Relaxed structures from a DFT study of interstitial Cl at the 30° Shockley partial in Si (Fd-3m)

They can include metastable forms and reference structures, such as a clean host or a free molecule. Learned potentials proposed many of the starting structures, and made any amorphous part.

The defect in the dipole's cell (ClSi576, net moment 0.7 μB), relaxed in r2SCAN:
577
Lattice="20.5541 -18.8822 0.9265 19.5229 18.8822 -0.7957 0 0 15.3992" pbc="T T T"
Si 11.991 9.035 -0.318
Si 27.569 9.818 -0.265
Si 16.498 5.89 -0.151
Si 25.386 6.664 -0.175
Si 25.363 9.014 -0.185
Si 14.232 9.815 -0.203
Si 14.256 12.183 -0.18
Si 16.549 3.532 -0.085
Si 23.229 3.526 -0.07
Si 23.173 5.879 -0.125
Si 18.724 6.667 -0.124
Si 18.706 9.025 -0.139
Si 20.93 9.806 -0.136
Si 20.94 12.163 -0.107
Si 23.159 12.948 -0.134
Si 16.5 12.955 -0.117
Si 23.196 15.305 -0.067
Si 21.018 2.739 -0.045
Si 16.562 15.315 -0.042
Si 18.804 16.107 -0.019
Si 12.378 -0.412 0.14
Si 18.911 -0.399 0.082
Si 14.549 0.389 0.068
Si 21.116 0.384 0.063
Si 12.422 -2.78 0.265
Si 25.753 -2.745 0.25
Si 28.089 -6.654 0.403
Si 10.289 -6.039 0.435
Si 10.284 -3.73 0.435
Si 30.325 -3.43 0.44
Si 30.321 -5.821 0.508
Si 8.049 -6.732 0.554
Si 5.879 -2.772 0.668
Si 5.957 -0.391 0.845
Si 32.604 -2.71 0.853
Si 3.793 0.412 0.937
Si 39.562 -0.407 1.067
Si 37.372 0.396 1.121
Si 4.067 2.766 1.161
Si 6.334 3.533 1.241
Si 32.825 -0.374 1.319
Si 6.379 5.898 1.318
Si 33.114 3.585 1.439
Si 33.133 5.926 1.484
Si 8.627 6.653 1.518
Si 28.706 6.7 1.604
Si 28.69 9.041 1.628
Si 10.876 9.847 1.58
Si 9.187 -0.625 1.714
Si 10.949 2.696 1.679
Si 30.913 2.825 1.677
Si 13.135 5.883 1.68
Si 26.507 5.884 1.737
Si 15.356 9.032 1.736
Si 24.254 9.797 1.748
Si 13.173 3.519 1.761
Si 26.556 3.529 1.787
Si 19.841 5.88 1.81
Si 15.366 6.67 1.758
Si 22.06 6.662 1.799
Si 22.038 9.016 1.786
Si 17.589 9.81 1.782
Si 24.255 12.147 1.773
Si 17.607 12.17 1.811
Si 19.837 12.953 1.826
Si 24.465 0.386 1.95
Si 17.678 2.744 1.863
Si 24.352 2.74 1.856
Si 19.896 3.525 1.868
Si 19.891 15.311 1.899
Si 22.116 16.107 1.88
Si 15.593 -0.401 2.041
Si 22.263 -0.402 1.984
Si 28.828 -0.361 1.966
Si 11.246 0.369 2.036
Si 17.798 0.39 2.003
Si 17.965 -16.117 2.097
Si 20.189 -15.32 2.076
Si 20.176 -3.537 2.113
Si 15.723 -2.756 2.128
Si 22.393 -2.755 2.118
Si 20.242 -12.962 2.152
Si 15.819 -12.167 2.206
Si 22.471 -12.178 2.167
Si 15.821 -9.816 2.231
Si 22.488 -9.818 2.197
Si 18.036 -9.03 2.193
Si 24.72 -9.038 2.244
Si 18.014 -6.676 2.18
Si 24.709 -6.676 2.222
Si 13.569 -5.91 2.242
Si 20.231 -5.892 2.17
Si 13.526 -3.556 2.192
Si 26.903 -3.521 2.217
Si 11.388 -9.074 2.348
Si 26.939 -5.885 2.3
Si 9.171 -2.885 2.326
Si 29.123 -2.69 2.299
Si 29.201 -9.846 2.402
Si 11.375 -6.735 2.37
Si 30.897 0.586 2.408
Si 31.449 -6.652 2.464
Si 6.943 -5.957 2.496
Si 6.962 -3.619 2.543
Si 33.702 -5.905 2.667
Si 33.753 -3.542 2.746
Si 7.26 0.367 2.694
Si 36.02 -2.775 2.82
Si 2.728 -0.406 2.855
Si 0.539 0.4 2.909
Si 36.311 -0.423 3.044
Si 7.479 2.708 3.149
Si 34.151 0.382 3.155
Si 34.208 2.757 3.323
Si 32.028 6.708 3.425
Si 9.748 3.436 3.536
Si 9.753 5.828 3.477
Si 29.788 6.015 3.546
Si 11.992 9.033 3.533
Si 29.8 3.705 3.551
Si 11.988 6.652 3.578
Si 27.582 9.807 3.579
Si 14.315 2.737 3.728
Si 27.656 2.761 3.723
Si 16.493 5.885 3.699
Si 23.181 5.881 3.722
Si 18.72 6.665 3.726
Si 25.394 6.669 3.668
Si 18.706 9.024 3.709
Si 25.368 9.02 3.662
Si 14.232 9.813 3.651
Si 20.93 9.807 3.713
Si 14.254 12.181 3.677
Si 20.946 12.165 3.74
Si 16.497 12.953 3.739
Si 23.169 12.951 3.713
Si 21.024 2.741 3.802
Si 16.541 3.527 3.766
Si 23.234 3.527 3.775
Si 16.557 15.313 3.819
Si 23.219 15.309 3.777
Si 18.796 16.105 3.839
Si 18.948 -0.397 3.921
Si 25.517 -0.4 3.922
Si 14.436 0.386 3.948
Si 21.15 0.387 3.902
Si 27.691 0.395 3.861
Si 21.28 -16.114 3.995
Si 16.886 -15.314 4.046
Si 23.52 -15.319 4.019
Si 19.054 -2.751 4.027
Si 12.224 -0.43 4.045
Si 16.921 -12.959 4.114
Si 23.579 -12.96 4.096
Si 19.139 -12.172 4.086
Si 19.147 -9.815 4.115
Si 21.37 -9.033 4.119
Si 21.35 -6.676 4.104
Si 16.901 -5.895 4.106
Si 23.576 -5.897 4.132
Si 16.846 -3.541 4.053
Si 23.523 -3.541 4.066
Si 12.414 -2.776 4.122
Si 25.743 -2.746 4.105
Si 25.82 -12.184 4.161
Si 12.508 -9.842 4.245
Si 25.845 -9.816 4.183
Si 14.712 -9.034 4.165
Si 14.692 -6.684 4.156
Si 28.085 -9.034 4.299
Si 28.093 -6.654 4.251
Si 10.245 -5.919 4.29
Si 10.225 -3.557 4.298
Si 30.341 -3.442 4.285
Si 8.046 -6.729 4.403
Si 30.332 -5.832 4.351
Si 5.922 -2.791 4.51
Si 6.139 -0.429 4.633
Si 32.629 -2.726 4.66
Si 3.933 0.393 4.742
Si 30.924 0.627 4.817
Si 32.992 -0.397 5.041
Si 39.514 -0.41 4.954
Si 37.324 0.394 5.021
Si 4.087 2.757 5.001
Si 6.349 3.523 5.075
Si 6.387 5.891 5.16
Si 33.138 3.615 5.261
Si 33.142 5.95 5.33
Si 30.93 2.886 5.404
Si 8.632 6.65 5.363
Si 10.875 9.847 5.43
Si 10.922 2.682 5.545
Si 13.126 5.871 5.533
Si 28.693 6.727 5.502
Si 28.685 9.061 5.502
Si 13.158 3.503 5.616
Si 26.54 3.547 5.639
Si 26.497 5.899 5.595
Si 15.361 6.661 5.609
Si 22.061 6.663 5.645
Si 15.355 9.024 5.586
Si 22.037 9.016 5.634
Si 17.59 9.804 5.632
Si 24.253 9.797 5.596
Si 24.25 12.145 5.626
Si 28.965 -0.358 5.725
Si 17.681 2.746 5.709
Si 24.342 2.745 5.711
Si 19.897 3.528 5.714
Si 19.843 5.882 5.657
Si 17.612 12.164 5.658
Si 19.843 12.951 5.673
Si 19.902 15.309 5.744
Si 22.129 16.107 5.722
Si 15.626 -0.401 5.846
Si 17.82 0.393 5.824
Si 24.431 0.39 5.836
Si 20.187 -15.318 5.934
Si 22.236 -0.402 5.857
Si 17.962 -16.118 5.958
Si 20.239 -12.96 6.005
Si 22.468 -12.172 6.02
Si 22.489 -9.812 6.048
Si 18.039 -9.026 6.045
Si 18.014 -6.673 6.034
Si 20.23 -5.891 6.023
Si 13.532 -3.558 6.04
Si 20.173 -3.536 5.966
Si 15.728 -2.755 5.969
Si 22.389 -2.754 5.971
Si 11.09 0.349 5.986
Si 15.828 -12.155 6.052
Si 15.824 -9.807 6.082
Si 24.722 -9.031 6.096
Si 24.715 -6.668 6.072
Si 13.575 -5.911 6.085
Si 26.95 -5.876 6.148
Si 26.916 -3.509 6.064
Si 29.153 -2.689 6.14
Si 11.388 -9.071 6.173
Si 11.378 -6.734 6.171
Si 29.202 -9.848 6.251
Si 31.445 -6.652 6.317
Si 9.145 -2.875 6.304
Si 6.937 -5.961 6.351
Si 6.945 -3.624 6.422
Si 33.693 -5.896 6.519
Si 33.731 -3.528 6.602
Si 7.097 0.396 6.647
Si 35.998 -2.767 6.674
Si 2.792 -0.406 6.653
Si 0.601 0.399 6.72
Si 36.179 -0.405 6.927
Si 9.145 -0.623 6.959
Si 33.977 0.414 7.034
Si 7.45 2.726 7.019
Si 34.166 2.778 7.17
Si 9.746 5.833 7.331
Si 32.029 6.718 7.275
Si 9.733 3.445 7.392
Si 29.839 3.579 7.381
Si 29.82 5.928 7.389
Si 11.984 6.653 7.429
Si 11.992 9.033 7.381
Si 27.566 9.825 7.434
Si 16.498 5.889 7.549
Si 25.38 6.674 7.521
Si 25.36 9.022 7.513
Si 14.233 9.812 7.497
Si 14.258 12.18 7.52
Si 27.826 0.418 7.644
Si 14.329 2.738 7.574
Si 27.657 2.768 7.559
Si 16.549 3.533 7.615
Si 23.222 3.53 7.627
Si 23.17 5.883 7.574
Si 18.725 6.667 7.576
Si 18.707 9.024 7.561
Si 20.931 9.805 7.564
Si 20.941 12.162 7.593
Si 23.161 12.948 7.566
Si 16.502 12.952 7.582
Si 23.199 15.304 7.633
Si 25.617 -0.393 7.736
Si 21.014 2.741 7.652
Si 16.562 15.312 7.658
Si 18.806 16.105 7.68
Si 21.296 -16.115 7.84
Si 12.378 -0.411 7.84
Si 18.904 -0.398 7.78
Si 14.549 0.39 7.768
Si 21.106 0.387 7.759
Si 16.866 -15.319 7.899
Si 23.534 -15.321 7.86
Si 23.585 -12.962 7.94
Si 19.134 -12.174 7.937
Si 16.837 -3.538 7.904
Si 23.53 -3.534 7.913
Si 19.045 -2.751 7.878
Si 16.912 -12.961 7.965
Si 25.826 -12.19 8.005
Si 19.147 -9.816 7.966
Si 25.847 -9.82 8.03
Si 14.707 -9.034 8.016
Si 21.371 -9.032 7.97
Si 14.682 -6.684 8.009
Si 21.355 -6.674 7.953
Si 16.892 -5.892 7.957
Si 23.581 -5.892 7.981
Si 12.422 -2.779 7.965
Si 25.756 -2.743 7.952
Si 12.493 -9.819 8.096
Si 28.085 -9.036 8.148
Si 28.089 -6.655 8.103
Si 10.289 -6.038 8.135
Si 10.284 -3.729 8.135
Si 30.329 -3.44 8.147
Si 30.325 -5.831 8.206
Si 8.048 -6.727 8.254
Si 5.882 -2.774 8.369
Si 32.603 -2.716 8.527
Si 5.961 -0.393 8.544
Si 3.798 0.411 8.637
Si 39.568 -0.41 8.762
Si 37.379 0.395 8.815
Si 4.069 2.766 8.862
Si 6.335 3.533 8.941
Si 32.842 -0.374 8.951
Si 6.379 5.898 9.018
Si 33.118 3.608 9.131
Si 33.135 5.945 9.181
Si 8.628 6.652 9.218
Si 30.901 2.895 9.33
Si 28.695 6.725 9.314
Si 28.685 9.06 9.334
Si 10.877 9.845 9.279
Si 9.188 -0.626 9.415
Si 10.95 2.696 9.38
Si 13.135 5.883 9.38
Si 26.499 5.901 9.435
Si 15.356 9.034 9.437
Si 24.254 9.798 9.45
Si 13.173 3.519 9.462
Si 26.542 3.551 9.484
Si 19.841 5.881 9.511
Si 15.366 6.671 9.459
Si 22.059 6.663 9.501
Si 22.038 9.016 9.487
Si 17.589 9.81 9.482
Si 24.255 12.147 9.474
Si 17.607 12.17 9.511
Si 19.838 12.952 9.526
Si 28.827 -0.367 9.632
Si 24.455 0.39 9.637
Si 17.677 2.744 9.563
Si 24.344 2.745 9.552
Si 19.895 3.526 9.569
Si 19.891 15.31 9.6
Si 22.117 16.106 9.58
Si 15.592 -0.4 9.742
Si 22.254 -0.4 9.674
Si 11.246 0.369 9.737
Si 17.797 0.391 9.704
Si 17.97 -16.118 9.796
Si 20.193 -15.319 9.776
Si 20.174 -3.536 9.811
Si 15.724 -2.755 9.828
Si 22.39 -2.753 9.816
Si 20.243 -12.962 9.852
Si 15.823 -12.159 9.905
Si 22.472 -12.177 9.867
Si 15.823 -9.81 9.93
Si 22.489 -9.817 9.897
Si 18.038 -9.027 9.893
Si 24.721 -9.036 9.944
Si 18.015 -6.674 9.88
Si 24.711 -6.674 9.922
Si 13.57 -5.908 9.943
Si 20.232 -5.891 9.87
Si 13.526 -3.554 9.892
Si 26.904 -3.519 9.918
Si 30.903 0.632 9.875
Si 26.942 -5.883 10.001
Si 9.172 -2.885 10.027
Si 29.129 -2.693 10.001
Si 29.202 -9.847 10.102
Si 11.388 -9.068 10.051
Si 11.375 -6.73 10.072
Si 31.45 -6.655 10.164
Si 6.944 -5.958 10.2
Si 6.964 -3.619 10.245
Si 33.7 -5.9 10.361
Si 33.743 -3.536 10.443
Si 7.261 0.367 10.396
Si 36.014 -2.774 10.514
Si 2.73 -0.407 10.553
Si 0.543 0.399 10.605
Si 36.301 -0.421 10.726
Si 34.136 0.376 10.807
Si 7.479 2.708 10.849
Si 34.199 2.754 11.007
Si 32.027 6.706 11.128
Si 9.749 3.437 11.236
Si 29.791 3.708 11.236
Si 9.753 5.829 11.177
Si 29.785 6.016 11.243
Si 11.992 9.035 11.233
Si 11.988 6.654 11.278
Si 27.582 9.807 11.289
Si 14.316 2.737 11.428
Si 27.644 2.768 11.403
Si 16.493 5.885 11.4
Si 23.181 5.881 11.423
Si 18.72 6.665 11.427
Si 25.393 6.672 11.373
Si 18.705 9.024 11.41
Si 25.368 9.022 11.365
Si 14.23 9.82 11.351
Si 20.93 9.807 11.414
Si 14.25 12.19 11.377
Si 20.946 12.165 11.441
Si 16.495 12.956 11.438
Si 23.168 12.95 11.414
Si 27.669 0.406 11.516
Si 21.024 2.741 11.502
Si 16.542 3.527 11.468
Si 23.234 3.527 11.478
Si 16.55 15.316 11.517
Si 23.218 15.309 11.478
Si 18.79 16.107 11.536
Si 18.949 -0.396 11.62
Si 25.503 -0.399 11.602
Si 14.437 0.387 11.649
Si 21.152 0.388 11.6
Si 21.28 -16.115 11.696
Si 16.881 -15.319 11.741
Si 23.521 -15.319 11.719
Si 19.054 -2.751 11.727
Si 12.225 -0.429 11.747
Si 16.918 -12.962 11.812
Si 23.579 -12.96 11.795
Si 19.137 -12.174 11.785
Si 19.145 -9.817 11.815
Si 21.369 -9.034 11.818
Si 21.35 -6.677 11.803
Si 16.901 -5.895 11.806
Si 23.575 -5.897 11.831
Si 16.846 -3.541 11.753
Si 23.519 -3.54 11.762
Si 12.415 -2.776 11.823
Si 25.737 -2.744 11.801
Si 25.82 -12.184 11.86
Si 12.509 -9.844 11.947
Si 25.846 -9.816 11.883
Si 14.712 -9.034 11.865
Si 14.692 -6.684 11.856
Si 28.085 -9.033 11.999
Si 28.094 -6.653 11.953
Si 10.245 -5.918 11.993
Si 10.226 -3.557 11.999
Si 30.345 -3.443 11.989
Si 8.046 -6.729 12.109
Si 30.333 -5.832 12.05
Si 5.921 -2.792 12.211
Si 6.137 -0.429 12.333
Si 30.934 0.587 12.284
Si 32.631 -2.718 12.361
Si 3.931 0.393 12.442
Si 39.509 -0.408 12.644
Si 32.997 -0.386 12.703
Si 37.321 0.396 12.706
Si 4.087 2.757 12.701
Si 6.348 3.523 12.774
Si 6.387 5.892 12.859
Si 30.924 2.816 13.05
Si 33.124 3.584 12.956
Si 33.137 5.924 13.028
Si 8.632 6.652 13.063
Si 10.875 9.852 13.13
Si 10.922 2.682 13.245
Si 13.126 5.872 13.233
Si 28.703 6.705 13.213
Si 28.69 9.044 13.208
Si 13.158 3.504 13.316
Si 26.547 3.538 13.34
Si 26.501 5.891 13.295
Si 15.36 6.663 13.308
Si 22.062 6.662 13.347
Si 15.354 9.027 13.284
Si 22.037 9.015 13.335
Si 17.588 9.806 13.331
Si 24.253 9.795 13.299
Si 24.25 12.144 13.328
Si 28.978 -0.353 13.35
Si 17.683 2.745 13.409
Si 24.346 2.742 13.411
Si 19.899 3.526 13.416
Si 19.844 5.881 13.358
Si 17.61 12.166 13.358
Si 19.84 12.952 13.373
Si 19.898 15.311 13.442
Si 22.125 16.108 13.42
Si 15.629 -0.401 13.547
Si 17.824 0.392 13.525
Si 24.437 0.388 13.533
Si 20.182 -15.318 13.633
Si 22.241 -0.403 13.554
Si 17.955 -16.118 13.654
Si 20.238 -12.961 13.704
Si 22.466 -12.173 13.72
Si 22.487 -9.814 13.747
Si 18.036 -9.031 13.744
Si 18.012 -6.677 13.734
Si 20.229 -5.893 13.722
Si 13.532 -3.559 13.741
Si 20.173 -3.538 13.665
Si 15.729 -2.756 13.67
Si 22.389 -2.756 13.671
Si 11.089 0.349 13.686
Si 15.821 -12.166 13.751
Si 15.821 -9.816 13.781
Si 24.72 -9.033 13.795
Si 24.714 -6.67 13.771
Si 13.575 -5.913 13.786
Si 26.946 -5.877 13.847
Si 26.909 -3.51 13.756
Si 29.136 -2.684 13.822
Si 11.388 -9.076 13.876
Si 11.379 -6.738 13.873
Si 29.203 -9.847 13.951
Si 31.444 -6.646 14.021
Si 9.145 -2.875 14.004
Si 6.937 -5.96 14.054
Si 6.944 -3.623 14.124
Si 33.69 -5.884 14.222
Si 33.727 -3.512 14.313
Si 7.095 0.396 14.348
Si 35.997 -2.76 14.374
Si 2.784 -0.404 14.352
Si 0.59 0.399 14.418
Si 36.188 -0.397 14.617
Si 9.143 -0.622 14.659
Si 7.45 2.727 14.719
Si 33.985 0.391 14.751
Si 34.159 2.757 14.872
Cl 30.921 -0.122 15.042
Si 9.746 5.834 15.03
Si 32.028 6.696 14.974
Si 9.733 3.445 15.092
Si 29.865 3.489 15.084
Si 29.835 5.862 15.088
Si 11.984 6.654 15.128
Si 27.823 0.39 15.323
Si 14.329 2.737 15.274
Si 27.66 2.737 15.256
Si 25.614 -0.394 15.443
Si 21.291 -16.115 15.538
Si 16.854 -15.325 15.597
Si 23.531 -15.322 15.559
Si 23.583 -12.962 15.639
Si 19.13 -12.177 15.637
Si 16.838 -3.54 15.604
Si 23.53 -3.537 15.613
Si 19.046 -2.753 15.579
Si 16.909 -12.967 15.665
Si 25.825 -12.19 15.704
Si 19.145 -9.819 15.665
Si 25.846 -9.821 15.73
Si 14.705 -9.042 15.716
Si 21.369 -9.034 15.669
Si 14.681 -6.69 15.709
Si 21.354 -6.676 15.653
Si 16.891 -5.896 15.657
Si 23.579 -5.895 15.68
Si 12.493 -9.837 15.796
Si 28.084 -9.035 15.847
